Relaxed structures from a DFT study of cyclo[C(CH)CHCHCHCH] adsorbed on Ni-terminated δ-Ni2Si(100) (axes b < a < c)

They can include metastable forms and reference structures, such as a clean host or a free molecule. Learned potentials proposed many of the starting structures, and made any amorphous part.

A slab (C6H5Ni48Si24), relaxed in rev-vdW-DF2 with the first 32 atoms held:
83
Lattice="10.2355 0 0 -0.551 10.2207 0 0 0 22.5" pbc="T T F"
Ni 0.311 1.679 6
Ni 7.85 4.234 6
Ni 5.154 6.789 6
Ni 2.457 9.344 6
Ni 4.737 0.949 6.646
Ni 2.041 3.504 6.646
Ni 9.58 6.059 6.646
Ni 6.883 8.614 6.646
Si 9.008 0.055 6.872
Si 6.311 2.61 6.872
Si 3.615 5.165 6.872
Si 0.918 7.72 6.872
Si 2.542 1.332 7.232
Si -0.155 3.887 7.232
Si 7.384 6.443 7.232
Si 4.687 8.998 7.232
Ni 8.507 2.226 7.459
Ni 5.81 4.782 7.459
Ni 3.114 7.337 7.459
Ni 0.417 9.892 7.459
Ni 6.777 0.401 8.104
Ni 4.081 2.956 8.104
Ni 1.384 5.511 8.104
Ni 8.923 8.067 8.104
Ni 0.762 2.154 8.508
Ni 8.3 4.709 8.508
Ni 5.604 7.264 8.508
Ni 2.907 9.819 8.508
Ni 9.268 0.329 9.154
Ni 6.571 2.884 9.154
Ni 3.874 5.439 9.154
Ni 1.178 7.994 9.154
Si 4.993 1.217 9.345
Si 2.302 3.762 9.275
Si 9.83 6.344 9.347
Si 7.141 8.886 9.346
Si 8.746 2.456 9.789
Si 6.043 5.027 9.772
Si 3.327 7.588 9.789
Si 0.64 10.119 9.787
Ni 2.778 1.573 9.95
Ni 0.087 4.143 9.871
Ni 7.608 6.685 9.93
Ni 4.922 9.247 9.928
Ni 7.194 0.849 10.535
Ni 9.312 8.484 10.523
Ni 4.531 3.389 10.555
Ni 1.761 5.972 10.591
Ni 7.89 4.257 11.03
Ni 5.18 6.844 11.046
Ni 0.381 1.698 11.081
Ni 2.508 9.425 11.065
Ni 2.066 3.476 11.476
Ni 4.691 0.988 11.588
Ni 9.563 6 11.585
Ni 6.857 8.604 11.578
Si 3.603 5.175 11.97
Si -0.147 3.843 12.146
Ni 8.505 2.187 12.232
Si 6.286 2.549 12.182
Ni 5.814 4.766 12.21
Ni 3.068 7.349 12.233
Ni 0.361 9.769 12.19
Si 2.435 1.245 12.332
Si 7.37 6.431 12.258
Si 0.827 7.564 12.307
Si 4.663 9.02 12.253
Si 8.386 10.192 12.31
Ni 6.74 0.381 12.892
Ni 4.084 3.052 12.947
Ni 8.874 8.005 12.901
Ni 1.454 5.327 12.997
C 3.006 1.763 14.045
C 1.533 3.902 14.498
H 3.685 1.1 14.594
C 2.781 3.084 14.555
H 0.576 3.393 14.637
C 1.844 5.17 15.094
C 3.775 3.907 15.201
H 4.784 3.583 15.458
C 3.218 5.165 15.47
H 1.109 5.887 15.463
H 3.752 6.012 15.898

A slab (C6H5Ni48Si24), relaxed in rev-vdW-DF2 with the first 32 atoms held:
83
Lattice="10.2355 0 0 -0.551 10.2207 0 0 0 22.5" pbc="T T F"
Ni 0.311 1.679 6
Ni 7.85 4.234 6
Ni 5.154 6.789 6
Ni 2.457 9.344 6
Ni 4.737 0.949 6.646
Ni 2.041 3.504 6.646
Ni 9.58 6.059 6.646
Ni 6.883 8.614 6.646
Si 9.008 0.055 6.872
Si 6.311 2.61 6.872
Si 3.615 5.165 6.872
Si 0.918 7.72 6.872
Si 2.542 1.332 7.232
Si -0.155 3.887 7.232
Si 7.384 6.443 7.232
Si 4.687 8.998 7.232
Ni 8.507 2.226 7.459
Ni 5.81 4.782 7.459
Ni 3.114 7.337 7.459
Ni 0.417 9.892 7.459
Ni 6.777 0.401 8.104
Ni 4.081 2.956 8.104
Ni 1.384 5.511 8.104
Ni 8.923 8.067 8.104
Ni 0.762 2.154 8.508
Ni 8.3 4.709 8.508
Ni 5.604 7.264 8.508
Ni 2.907 9.819 8.508
Ni 9.268 0.329 9.154
Ni 6.571 2.884 9.154
Ni 3.874 5.439 9.154
Ni 1.178 7.994 9.154
Si 7.122 8.871 9.272
Si 4.97 1.234 9.406
Si 2.309 3.763 9.372
Si 9.843 6.321 9.352
Si 8.756 2.485 9.726
Si 6.059 5.013 9.803
Si 3.343 7.592 9.792
Si 0.672 10.146 9.757
Ni 0.09 4.148 9.939
Ni 7.62 6.68 9.929
Ni 4.917 9.264 9.932
Ni 2.773 1.579 10.043
Ni 4.499 3.409 10.539
Ni 1.827 5.935 10.533
Ni 7.139 0.97 10.569
Ni 9.418 8.447 10.551
Ni 0.345 1.75 10.976
Ni 2.482 9.415 11.047
Ni 7.921 4.103 11.118
Ni 5.165 6.808 11.05
Ni 6.82 8.566 11.49
Si 8.948 0.005 11.63
Ni 2.043 3.491 11.629
Ni 9.497 6.027 11.607
Ni 4.739 0.931 11.692
Ni 5.823 4.753 12.215
Ni 3.07 7.34 12.22
Si 0.823 7.613 12.152
Ni 0.341 9.845 12.241
Si 6.346 2.521 12.305
Si -0.145 3.868 12.268
Si 3.578 5.145 12.307
Si 7.348 6.445 12.273
Si 4.677 8.998 12.277
Si 2.55 1.419 12.495
Ni 8.639 2.076 12.532
Ni 4.148 3.002 12.904
Ni 1.348 5.496 12.892
Ni 6.96 0.295 12.965
Ni 8.782 8.182 12.964
C 1.731 0.452 13.881
C 0.345 0.25 14.196
C 9.419 1.191 14.255
H 1.863 9.945 14.343
C 8.249 0.407 14.628
C 9.52 9.162 14.649
H 9.589 2.181 14.697
C 8.116 9.249 14.831
H -0.065 8.379 15.045
H 7.433 0.846 15.216
H 7.49 8.5 15.313

A slab (C6H5Ni48Si24), relaxed in rev-vdW-DF2 with the first 32 atoms held:
83
Lattice="10.2355 0 0 -0.551 10.2207 0 0 0 22.5" pbc="T T F"
Ni 0.311 1.679 6
Ni 7.85 4.234 6
Ni 5.154 6.789 6
Ni 2.457 9.344 6
Ni 4.737 0.949 6.646
Ni 2.041 3.504 6.646
Ni 9.58 6.059 6.646
Ni 6.883 8.614 6.646
Si 9.008 0.055 6.872
Si 6.311 2.61 6.872
Si 3.615 5.165 6.872
Si 0.918 7.72 6.872
Si 2.542 1.332 7.232
Si -0.155 3.887 7.232
Si 7.384 6.443 7.232
Si 4.687 8.998 7.232
Ni 8.507 2.226 7.459
Ni 5.81 4.782 7.459
Ni 3.114 7.337 7.459
Ni 0.417 9.892 7.459
Ni 6.777 0.401 8.104
Ni 4.081 2.956 8.104
Ni 1.384 5.511 8.104
Ni 8.923 8.067 8.104
Ni 0.762 2.154 8.508
Ni 8.3 4.709 8.508
Ni 5.604 7.264 8.508
Ni 2.907 9.819 8.508
Ni 9.268 0.329 9.154
Ni 6.571 2.884 9.154
Ni 3.874 5.439 9.154
Ni 1.178 7.994 9.154
Si 4.985 1.224 9.321
Si 2.299 3.772 9.347
Si 9.847 6.328 9.314
Si 7.138 8.89 9.339
Si 0.663 10.152 9.716
Si 8.752 2.469 9.778
Si 6.047 5.044 9.783
Si 3.352 7.583 9.787
Ni 2.768 1.576 9.942
Ni 0.079 4.125 9.924
Ni 7.643 6.712 9.922
Ni 4.925 9.254 9.93
Ni 7.192 0.892 10.548
Ni 4.475 3.427 10.522
Ni 1.838 5.92 10.523
Ni 9.441 8.561 10.658
Ni 5.238 6.877 11.042
Ni 0.295 1.586 11.091
Ni 7.864 4.205 11.077
Ni 2.381 9.355 11.071
Ni 4.682 0.887 11.534
Ni 9.542 6.014 11.526
Ni 1.973 3.429 11.578
Ni 6.891 8.635 11.58
Si 8.982 0.02 12.011
Si 6.189 2.582 12.073
Si 0.895 7.618 12.083
Si -0.208 3.842 12.241
Ni 5.741 4.79 12.22
Si 7.366 6.413 12.235
Ni 3.127 7.279 12.205
Si 2.501 1.272 12.265
Si 3.498 5.045 12.296
Si 4.669 8.995 12.277
Ni 8.443 2.182 12.435
Ni 0.429 9.823 12.684
Ni 4.031 2.878 12.867
Ni 1.311 5.458 12.863
Ni 6.662 0.476 12.962
Ni 8.908 7.935 12.99
C 8.158 0.875 14.058
H 8.368 1.931 14.399
C 8.57 10.159 14.513
C 0.338 0.163 14.605
H 0.788 1.141 14.776
C 8.333 8.746 14.775
C 0.4 9.124 14.814
C 9.594 8.108 14.954
H 7.353 8.351 15.039
H 1.449 8.957 15.056
H 9.762 7.121 15.381

A slab (C6H5Ni48Si24), relaxed in rev-vdW-DF2 with the first 32 atoms held:
83
Lattice="10.2355 0 0 -0.551 10.2207 0 0 0 22.5" pbc="T T F"
Ni 0.311 1.679 6
Ni 7.85 4.234 6
Ni 5.154 6.789 6
Ni 2.457 9.344 6
Ni 4.737 0.949 6.646
Ni 2.041 3.504 6.646
Ni 9.58 6.059 6.646
Ni 6.883 8.614 6.646
Si 9.008 0.055 6.872
Si 6.311 2.61 6.872
Si 3.615 5.165 6.872
Si 0.918 7.72 6.872
Si 2.542 1.332 7.232
Si -0.155 3.887 7.232
Si 7.384 6.443 7.232
Si 4.687 8.998 7.232
Ni 8.507 2.226 7.459
Ni 5.81 4.782 7.459
Ni 3.114 7.337 7.459
Ni 0.417 9.892 7.459
Ni 6.777 0.401 8.104
Ni 4.081 2.956 8.104
Ni 1.384 5.511 8.104
Ni 8.923 8.067 8.104
Ni 0.762 2.154 8.508
Ni 8.3 4.709 8.508
Ni 5.604 7.264 8.508
Ni 2.907 9.819 8.508
Ni 9.268 0.329 9.154
Ni 6.571 2.884 9.154
Ni 3.874 5.439 9.154
Ni 1.178 7.994 9.154
Si 4.982 1.215 9.263
Si 7.149 8.878 9.337
Si 2.285 3.787 9.362
Si 9.843 6.326 9.365
Si 8.759 2.486 9.732
Si 6.041 5.036 9.787
Si 3.345 7.582 9.788
Si 0.644 10.139 9.794
Ni 2.762 1.583 9.915
Ni 7.623 6.69 9.941
Ni 4.936 9.254 9.902
Ni 0.083 4.136 9.973
Ni 4.44 3.435 10.549
Ni 1.805 5.962 10.539
Ni 9.367 8.488 10.53
Ni 7.283 0.855 10.57
Ni 7.9 4.209 11.047
Ni 5.199 6.852 11.047
Ni 0.247 1.727 11.089
Ni 2.505 9.383 11.055
Ni 4.725 0.931 11.473
Ni 2.031 3.438 11.61
Ni 9.541 6.03 11.603
Ni 6.844 8.638 11.581
Si 6.28 2.584 11.844
Si 8.965 0.017 12.121
Ni 5.795 4.783 12.212
Si 3.537 5.07 12.239
Ni 3.093 7.301 12.229
Si 4.658 9.009 12.237
Ni 0.413 9.873 12.213
Si 2.57 1.31 12.252
Si -0.18 3.852 12.318
Si 7.366 6.457 12.274
Si 0.851 7.646 12.292
Ni 8.444 2.219 12.597
Ni 1.35 5.467 12.887
Ni 8.881 8.071 12.881
Ni 6.7 0.465 12.964
Ni 4.179 2.893 12.988
C 7.77 1.543 14.267
C 5.618 2.989 14.504
H 6.12 3.963 14.517
C 6.433 1.75 14.7
H 8.409 0.896 14.887
C 4.343 2.752 15.099
H 3.645 3.532 15.406
C 5.592 0.846 15.465
C 4.345 1.417 15.643
H 5.346 10.067 15.771
H 3.486 0.936 16.107

A slab (C6H5Ni48Si24), relaxed in rev-vdW-DF2 with the first 32 atoms held:
83
Lattice="10.2355 0 0 -0.551 10.2207 0 0 0 22.5" pbc="T T F"
Ni 0.311 1.679 6
Ni 7.85 4.234 6
Ni 5.154 6.789 6
Ni 2.457 9.344 6
Ni 4.737 0.949 6.646
Ni 2.041 3.504 6.646
Ni 9.58 6.059 6.646
Ni 6.883 8.614 6.646
Si 9.008 0.055 6.872
Si 6.311 2.61 6.872
Si 3.615 5.165 6.872
Si 0.918 7.72 6.872
Si 2.542 1.332 7.232
Si -0.155 3.887 7.232
Si 7.384 6.443 7.232
Si 4.687 8.998 7.232
Ni 8.507 2.226 7.459
Ni 5.81 4.782 7.459
Ni 3.114 7.337 7.459
Ni 0.417 9.892 7.459
Ni 6.777 0.401 8.104
Ni 4.081 2.956 8.104
Ni 1.384 5.511 8.104
Ni 8.923 8.067 8.104
Ni 0.762 2.154 8.508
Ni 8.3 4.709 8.508
Ni 5.604 7.264 8.508
Ni 2.907 9.819 8.508
Ni 9.268 0.329 9.154
Ni 6.571 2.884 9.154
Ni 3.874 5.439 9.154
Ni 1.178 7.994 9.154
Si 4.976 1.206 9.272
Si 2.273 3.789 9.405
Si 9.848 6.318 9.372
Si 7.146 8.877 9.353
Si 6.059 5.041 9.726
Si 8.761 2.481 9.757
Si 3.363 7.569 9.803
Si 0.646 10.148 9.792
Ni 2.771 1.599 9.932
Ni 7.629 6.704 9.939
Ni 4.923 9.235 9.93
Ni 0.076 4.135 10.044
Ni 1.803 5.964 10.539
Ni 9.366 8.49 10.533
Ni 7.273 0.782 10.551
Ni 4.442 3.526 10.569
Ni 0.336 1.75 11.047
Ni 7.884 4.306 10.975
Ni 2.468 9.364 11.05
Ni 5.225 6.66 11.117
Ni 4.673 0.901 11.489
Si 6.251 2.56 11.63
Ni 9.582 6.046 11.63
Ni 6.8 8.585 11.609
Ni 2.043 3.487 11.692
Ni 8.43 2.182 12.242
Ni 3.127 7.309 12.215
Ni 0.373 9.896 12.22
Si 8.361 10.17 12.155
Si 2.531 1.333 12.277
Si 3.649 5.078 12.302
Si 7.394 6.425 12.267
Si 0.881 7.701 12.307
Si 4.651 9.002 12.274
Si -0.145 3.974 12.496
Ni 5.943 4.633 12.53
Ni 1.452 5.559 12.904
Ni 8.887 8.052 12.892
Ni 6.634 0.522 12.964
Ni 4.263 2.852 12.965
C 9.272 3.007 13.881
C 7.884 2.813 14.197
H 9.951 2.276 14.344
C 6.73 3.764 14.255
C 7.364 1.509 14.649
C 5.553 2.989 14.627
H 6.909 4.751 14.696
C 5.96 1.607 14.832
H 8.008 0.721 15.047
H 4.74 3.434 15.214
H 5.328 0.862 15.312
